Relaxed structures: P4/nmm SnO(001) on F-43m CdSe(100)

5 cells of SnO(001) on 4 of CdSe(100), with [2-10] along [01-1]; the film is strained by +1.8% and +1.8% in the plane and −0.5% along its normal. The learned potential PET-MAD placed the film on the substrate, for up to three pairs of terminations. DFT then relaxed up to 6 Å on each side of the interface, with the rest of the substrate held and the rest of the film rigid, and the same atoms of each slab alone.

The strained slab of P4/nmm SnO(001) alone (50 O and 50 Sn atoms), relaxed in r2SCAN+rVV10:
100
Lattice="0 8.6421 0 -8.6421 0 0 0 0 35.84" pbc="T T F"
Sn -8.625 0.955 7.209
Sn -5.168 2.684 7.209
Sn -1.711 4.412 7.21
Sn -6.897 6.14 7.209
Sn -3.44 7.869 7.21
O -1.712 0.091 8.345
O -4.303 0.956 8.345
O -6.897 1.82 8.345
O -0.846 2.684 8.345
O -3.44 3.548 8.345
O -6.032 4.413 8.345
O -8.626 5.277 8.345
O -2.575 6.141 8.345
O -5.169 7.004 8.345
O -7.761 7.869 8.345
Sn -6.032 0.092 9.476
Sn -2.575 1.82 9.477
Sn -7.761 3.549 9.477
Sn -4.304 5.277 9.477
Sn -0.848 7.005 9.477
Sn -8.627 0.953 12.039
Sn -5.171 2.681 12.039
Sn -1.714 4.41 12.039
Sn -6.899 6.138 12.039
Sn -3.442 7.866 12.039
O -1.714 0.086 13.172
O -4.307 0.951 13.173
O -6.899 1.815 13.172
O -0.85 2.68 13.173
O -3.442 3.543 13.172
O -6.035 4.408 13.173
O -8.627 5.271 13.172
O -2.579 6.137 13.173
O -5.17 7 13.172
O -7.764 7.865 13.173
Sn -6.034 0.087 14.302
Sn -2.577 1.815 14.302
Sn -7.763 3.543 14.302
Sn -4.306 5.272 14.302
Sn -0.849 7 14.302
Sn -8.627 0.953 16.788
Sn -5.171 2.681 16.788
Sn -1.714 4.41 16.788
Sn -6.899 6.138 16.788
Sn -3.442 7.866 16.788
O -1.714 0.086 17.92
O -4.307 0.951 17.921
O -6.899 1.815 17.92
O -0.85 2.68 17.921
O -3.442 3.543 17.92
O -6.035 4.408 17.921
O -8.627 5.271 17.92
O -2.579 6.137 17.921
O -5.17 7 17.92
O -7.764 7.865 17.921
Sn -6.034 0.087 19.05
Sn -2.577 1.815 19.05
Sn -7.763 3.543 19.05
Sn -4.306 5.272 19.05
Sn -0.849 7 19.05
Sn -8.627 0.953 21.536
Sn -5.171 2.681 21.536
Sn -1.714 4.41 21.536
Sn -6.899 6.138 21.536
Sn -3.442 7.866 21.536
O -1.714 0.086 22.669
O -4.307 0.951 22.67
O -6.899 1.815 22.669
O -0.85 2.68 22.67
O -3.442 3.543 22.669
O -6.035 4.408 22.67
O -8.627 5.271 22.669
O -2.579 6.137 22.67
O -5.17 7 22.669
O -7.764 7.865 22.67
Sn -6.034 0.087 23.799
Sn -2.577 1.815 23.799
Sn -7.763 3.543 23.799
Sn -4.306 5.272 23.799
Sn -0.849 7 23.799
Sn -8.622 0.955 26.436
Sn -5.165 2.684 26.436
Sn -1.709 4.412 26.436
Sn -6.894 6.14 26.436
Sn -3.437 7.869 26.436
O -1.712 0.093 27.567
O -4.301 0.955 27.57
O -6.898 1.821 27.567
O -0.845 2.683 27.57
O -3.441 3.55 27.567
O -6.03 4.412 27.57
O -8.626 5.278 27.567
O -2.573 6.14 27.57
O -5.169 7.006 27.567
O -7.758 7.868 27.57
Sn -6.029 0.093 28.706
Sn -2.572 1.822 28.706
Sn -7.758 3.55 28.706
Sn -4.301 5.279 28.706
Sn -0.844 7.007 28.706

The interface (32 Cd, 50 O, 32 Se and 50 Sn atoms), relaxed in r2SCAN+rVV10:
164
Lattice="0 8.6421 0 -8.6421 0 0 0 0 61.44" pbc="T T F"
Se -6.499 4.314 6.842
Se -2.178 8.635 6.842
Cd -2.158 1.644 8.716
Cd -6.486 2.676 8.726
Cd -6.479 5.965 8.716
Cd -2.165 6.997 8.726
Se -4.322 2.162 10.172
Se -0.007 2.163 10.179
Se -4.329 6.485 10.179
Se -0.001 6.483 10.172
Cd -8.619 0.001 11.719
Cd -4.342 0.005 11.722
Cd -4.298 4.322 11.719
Cd -0.021 4.327 11.722
Se -6.482 0 13.24
Se -2.16 0 13.24
Se -6.482 4.321 13.24
Se -2.16 4.321 13.24
Cd -6.482 2.16 14.768
Cd -2.16 2.16 14.768
Cd -6.482 6.482 14.768
Cd -2.16 6.482 14.768
Se -4.321 2.16 16.296
Se 0 2.16 16.296
Se -4.321 6.482 16.296
Se 0 6.482 16.296
Cd -4.321 0 17.824
Cd 0 0 17.824
Cd -4.321 4.321 17.824
Cd 0 4.321 17.824
Se -6.482 0 19.351
Se -2.16 0 19.351
Se -6.482 4.321 19.351
Se -2.16 4.321 19.351
Cd -6.482 2.16 20.879
Cd -2.16 2.16 20.879
Cd -6.482 6.482 20.879
Cd -2.16 6.482 20.879
Se -4.321 2.16 22.407
Se 0 2.16 22.407
Se -4.321 6.482 22.407
Se 0 6.482 22.407
Cd -4.321 0 23.934
Cd 0 0 23.934
Cd -4.321 4.321 23.934
Cd 0 4.321 23.934
Se -6.482 0 25.462
Se -2.16 0 25.462
Se -6.482 4.321 25.462
Se -2.16 4.321 25.462
Cd -6.474 2.158 26.962
Cd -2.175 2.154 26.983
Cd -6.47 6.487 26.982
Cd -2.171 6.492 26.994
Se -8.618 1.925 28.457
Se -4.346 2.141 28.541
Se -8.623 6.474 28.518
Se -4.334 6.773 28.524
Cd -0.38 4.169 29.594
Cd -3.999 4.479 29.576
Cd -3.26 0.207 30.154
Cd -0.537 8.495 30.306
Se -6.542 8.636 31.089
Se -2.209 4.237 31.411
Sn -3.15 1.661 33.029
Sn -1.388 6.765 33.017
Sn -8.229 3.361 33.092
Sn -4.929 5.092 33.09
Sn -6.598 8.564 33.531
O -1.382 2.488 34.13
O -3.149 5.963 34.145
O -4.027 3.358 34.22
O -0.484 5.094 34.228
O -2.282 8.564 34.244
O -5.734 6.823 34.319
O -4.914 0.741 34.387
O -7.444 1.657 34.354
O -6.568 4.239 34.376
O -8.268 7.736 34.394
Sn -2.261 4.222 35.27
Sn -0.647 0.811 35.397
Sn -3.898 7.655 35.393
Sn -5.674 2.566 35.469
Sn -7.486 5.907 35.462
Sn -3.127 1.642 37.873
Sn -8.312 3.37 37.873
Sn -4.855 5.099 37.873
Sn -1.398 6.827 37.873
Sn -6.584 8.556 37.873
O -4.855 0.775 39.006
O -7.448 1.641 39.007
O -1.398 2.504 39.006
O -3.992 3.369 39.007
O -6.583 4.232 39.006
O -0.535 5.097 39.007
O -3.127 5.961 39.006
O -5.72 6.826 39.007
O -8.312 7.689 39.006
O -2.263 8.554 39.007
Sn -0.533 0.776 40.136
Sn -5.719 2.504 40.136
Sn -2.262 4.233 40.136
Sn -7.447 5.961 40.136
Sn -3.99 7.69 40.136
Sn -3.127 1.642 42.622
Sn -8.312 3.37 42.622
Sn -4.855 5.099 42.622
Sn -1.398 6.827 42.622
Sn -6.584 8.556 42.622
O -4.855 0.775 43.754
O -7.448 1.641 43.756
O -1.398 2.504 43.754
O -3.992 3.369 43.756
O -6.583 4.232 43.754
O -0.535 5.097 43.756
O -3.127 5.961 43.754
O -5.72 6.826 43.756
O -8.312 7.689 43.754
O -2.263 8.554 43.756
Sn -0.533 0.776 44.885
Sn -5.719 2.504 44.885
Sn -2.262 4.233 44.885
Sn -7.447 5.961 44.885
Sn -3.99 7.69 44.885
Sn -3.127 1.642 47.37
Sn -8.312 3.37 47.37
Sn -4.855 5.099 47.37
Sn -1.398 6.827 47.37
Sn -6.584 8.556 47.37
O -4.855 0.775 48.503
O -7.448 1.641 48.504
O -1.398 2.504 48.503
O -3.992 3.369 48.504
O -6.583 4.232 48.503
O -0.535 5.097 48.504
O -3.127 5.961 48.503
O -5.72 6.826 48.504
O -8.312 7.689 48.503
O -2.263 8.554 48.504
Sn -0.533 0.776 49.633
Sn -5.719 2.504 49.633
Sn -2.262 4.233 49.633
Sn -7.447 5.961 49.633
Sn -3.99 7.69 49.633
Sn -3.122 1.645 52.27
Sn -8.307 3.373 52.27
Sn -4.85 5.101 52.27
Sn -1.393 6.83 52.27
Sn -6.579 8.558 52.27
O -4.854 0.782 53.402
O -7.443 1.644 53.404
O -1.397 2.51 53.402
O -3.986 3.372 53.404
O -6.582 4.239 53.402
O -0.529 5.101 53.404
O -3.126 5.967 53.402
O -5.714 6.829 53.404
O -8.311 7.696 53.402
O -2.257 8.558 53.404
Sn -0.529 0.783 54.54
Sn -5.714 2.511 54.54
Sn -2.257 4.239 54.54
Sn -7.442 5.968 54.54
Sn -3.985 7.696 54.54
